Relaxed surfaces of PbNb2O6 (C2/c)

Miller indices refer to the conventional cell with roughly a = 17.6 Å, b = 4.9 Å, c = 5.6 Å, beta = 91.0°. A slab's termination, or an adsorbate's site, needn't be the most stable one. Unless it was free, the lattice is the bulk crystal's, which may come from another functional.

A (100) slab (8 Nb, 24 O and 4 Pb atoms), relaxed in r2SCAN:
36
Lattice="4.9244 0 0 0 5.6297 0 0 0 31.9411" pbc="T T F"
Pb 3.377 4.156 7.941
O 4.39 0.502 8.629
O 0.397 3.433 8.704
O 2.729 2.479 9.736
O 2.317 5.135 9.813
Nb 3.737 0.993 10.231
Nb 1.117 3.745 10.35
O 0.323 1.96 11.118
O 4.658 4.8 11.158
O 2.726 0.749 12.163
O 2.197 3.553 12.212
Nb 1.292 1.726 13.039
Nb 3.644 4.558 13.039
O 0.176 0.339 13.532
O 4.745 3.151 13.505
O 2.033 2.144 14.689
O 2.894 4.97 14.686
Pb 3.714 1.279 15.977
Pb 1.211 4.093 15.965
O 2.03 0.403 17.255
O 2.892 3.229 17.252
O 0.179 2.222 18.437
O 4.748 5.033 18.409
Nb 1.28 0.815 18.903
Nb 3.633 3.647 18.902
O 2.727 1.82 19.729
O 2.199 4.623 19.778
O 0.267 0.573 20.783
O 4.601 3.413 20.823
Nb 3.807 1.628 21.591
Nb 1.188 4.379 21.71
O 2.608 0.238 22.128
O 2.195 2.894 22.205
O 4.527 1.939 23.237
O 0.535 4.871 23.313
Pb 1.547 1.217 24

A (100) slab (8 Nb, 24 O and 4 Pb atoms), relaxed in r2SCAN:
36
Lattice="4.9244 0 0 0 5.6297 0 0 0 30.8978" pbc="T T F"
O 0.005 0.573 7.398
O 4.919 3.387 7.398
Nb 3.834 1.881 8.193
Nb 1.091 4.695 8.193
O 2.414 0.602 8.368
O 2.51 3.417 8.368
O 4.418 1.976 9.942
O 0.506 4.791 9.942
Pb 1.252 1.173 11.155
Pb 3.673 3.988 11.155
O 4.512 0.282 12.455
O 0.412 3.096 12.455
O 2.645 2.117 13.581
O 2.28 4.932 13.581
Nb 3.738 0.718 14.085
Nb 1.186 3.533 14.085
O 0.274 1.694 14.937
O 4.651 4.509 14.937
O 2.736 0.479 15.961
O 2.189 3.294 15.961
Nb 1.276 1.455 16.813
Nb 3.648 4.27 16.813
O 0.183 0.056 17.317
O 4.742 2.87 17.317
O 2.05 1.891 18.443
O 2.874 4.706 18.443
Pb 3.714 0.999 19.743
Pb 1.211 3.814 19.743
O 1.956 0.196 20.956
O 2.969 3.011 20.956
O 4.876 1.571 22.53
O 0.048 4.386 22.53
Nb 1.371 0.292 22.704
Nb 3.553 3.107 22.704
O 2.468 1.6 23.5
O 2.457 4.415 23.5

A (110) slab (12 Nb, 36 O and 6 Pb atoms), relaxed in r2SCAN:
54
Lattice="5.6297 0 0 -0.1284 8.9269 0 0 0 29.9459" pbc="T T F"
O 1.22 5.296 7.018
Nb 1.357 5.066 8.701
O 2.457 1.23 8.777
Pb 3.696 8.271 8.782
O 0.343 3.29 9.148
O 3.006 4.026 9.162
O 2.117 6.693 9.371
O 5.273 5.68 9.697
Nb 1.161 1.711 9.905
O 0.281 0.074 10.038
Nb 4.363 4.154 10.442
O 4.631 2.275 11.037
O 3.127 8.621 11.036
Pb 1.121 7.335 11.297
O 1.971 2.152 11.573
O 3.21 4.662 11.813
O 0.373 4.427 11.968
Nb 3.758 1.039 12.248
Nb 1.713 3.762 12.998
O 5.219 0.314 13.092
O 2.378 0.205 13.499
O 3.541 2.632 13.661
Pb 4.069 6.526 13.749
O 0.736 2.518 14.188
O 2.093 5.155 14.168
Nb 0.957 0.427 14.684
O 4.964 4.838 14.97
O 0.409 7.583 14.976
Nb 4.544 3.067 15.262
O 4.765 0.976 15.758
O 3.279 7.265 15.778
Pb 1.304 5.895 16.197
O 1.96 0.862 16.285
O 3.123 3.289 16.447
O 0.283 3.18 16.854
Nb 3.66 8.659 16.948
Nb 1.743 2.454 17.698
O 5 7.994 17.978
O 2.163 7.759 18.133
O 3.531 1.342 18.373
Pb 4.251 5.086 18.649
O 0.87 1.218 18.909
O 2.246 3.8 18.91
Nb 1.009 8.267 19.504
O 5.22 3.42 19.908
Nb 4.341 1.783 20.041
O 0.1 6.741 20.249
O 3.256 5.728 20.575
O 5.158 0.204 20.798
O 2.367 8.395 20.784
O 3.044 2.264 21.169
Pb 1.677 4.15 21.164
Nb 4.016 7.354 21.245
O 4.153 7.125 22.928

A (11-1) slab (12 Nb, 36 O and 6 Pb atoms), relaxed in r2SCAN:
54
Lattice="7.4795 0 0 -1.7177 8.761 0 0 0 25.6471" pbc="T T F"
O 6.166 3.879 6.892
Pb 6.362 1.517 7.165
O 3.21 3.832 7.356
O 0.657 2.227 8.211
Nb 4.961 4.162 8.185
O 4.506 6.127 8.297
Nb 1.73 3.704 8.505
O 0.999 5.386 8.653
O 5.032 2.297 8.768
O 1.802 8.2 9.287
O -0.768 7.17 9.888
O 5.587 4.671 9.991
O 2.508 3.345 10.108
Nb 4.77 6.682 10.077
Nb 1.065 6.799 10.097
O 4.511 8.522 10.213
Pb 4.495 1.19 10.717
O 3.001 5.974 10.711
Pb 0.817 1.001 10.958
O 6.548 2.46 11.378
O 0.555 4.977 11.376
Nb 6.34 4.212 11.867
O 1.132 7.644 11.907
Nb 2.538 4.339 12.047
O 5.429 6.278 12.063
O 4.303 3.838 12.224
O 1.752 2.776 12.631
O 0.238 0.217 13.016
O 3.449 7.916 13.424
O 2.323 5.476 13.584
Nb 5.214 7.415 13.601
O 6.62 4.111 13.74
Nb 1.412 7.542 13.781
O 2.922 0.533 14.269
O -0.283 6.778 14.271
Pb 1.173 1.992 14.689
Pb 4.974 1.804 14.93
O 4.751 5.78 14.936
O 3.241 3.232 15.434
Nb -0.792 4.955 15.55
O 5.244 8.409 15.539
Nb 2.982 5.072 15.57
O 2.165 7.083 15.656
O 1.041 4.584 15.76
O 5.95 3.554 16.36
O 4.438 0.696 16.879
O -0.726 6.368 16.994
Nb -1.457 8.05 17.142
O 1.333 0.766 17.436
O 3.246 5.627 17.35
Nb 2.791 7.592 17.462
O 4.542 7.922 18.291
Pb 3.108 1.476 18.482
O 1.586 7.875 18.756

A (001) slab (8 Nb, 24 O and 4 Pb atoms), relaxed in r2SCAN:
36
Lattice="4.9244 0 0 2.4622 8.5815 0 0 0 25.2533" pbc="T T F"
O 3.155 6.539 7.171
O 2.435 2.368 7.424
O 4.937 3.941 7.683
Pb 6.528 8.135 8.067
Nb 3.801 5.301 8.311
Nb 1.32 2.799 8.665
O 0.45 1.145 9.045
O 2.224 4.679 9.169
O 4.883 6.39 9.34
O 2.158 7.23 10.202
O 2.542 2.381 10.302
O 5.003 3.966 10.537
Nb 6.192 5.687 10.844
Pb 1.27 0.092 11.114
Nb 3.701 2.994 11.613
O 2.672 4.893 11.896
O 4.558 1.426 12.042
O 5.075 6.323 12.165
O 2.312 2.511 13.088
O 2.829 7.408 13.212
O 4.715 3.941 13.358
Nb 3.685 5.84 13.64
Pb 3.655 0.161 14.139
Nb 1.194 3.148 14.409
O 2.384 4.868 14.716
O 4.845 6.453 14.951
O 5.229 1.604 15.052
O 2.503 2.445 15.913
O 5.163 4.156 16.084
O 6.936 7.689 16.209
Nb 6.067 6.036 16.588
Nb 3.586 3.533 16.942
Pb 0.859 0.699 17.186
O 2.449 4.893 17.57
O 4.951 6.466 17.829
O 4.232 2.295 18.082
